Relaxed structures: AuSn2 with Ag on 3 of 8 Au sites

The cell and atoms relaxed within their starting symmetry. The learned potential PET-MAD chose the sites of any additives.

The crystal (Ag3Au5Sn16), relaxed in r2SCAN:
24
Lattice="6.9727 -0.0003 0.0035 -0.0002 7.1641 -0.0274 0.0059 -0.0459 11.8583" pbc="T T T"
Sn 5.918 5.359 1.077
Sn 4.498 1.782 1.172
Ag 0.115 0.748 1.311
Au 3.379 4.334 1.321
Sn 0.874 3.354 1.974
Sn 2.609 6.889 2.081
Sn 6.107 6.94 3.815
Sn 4.355 3.381 3.889
Au 6.867 4.363 4.5
Ag 3.6 0.786 4.623
Sn 1.015 1.835 4.808
Sn 2.433 5.379 4.804
Sn 5.949 5.337 6.958
Sn 4.506 1.778 7.125
Au 3.404 6.368 7.243
Au 0.1 2.773 7.296
Sn 0.89 0.172 7.953
Sn 2.581 3.816 7.989
Sn 4.382 0.136 9.84
Sn 6.139 3.764 9.792
Ag 3.628 2.75 10.508
Au 6.884 6.346 10.489
Sn 1.06 1.712 10.704
Sn 2.447 5.313 10.742
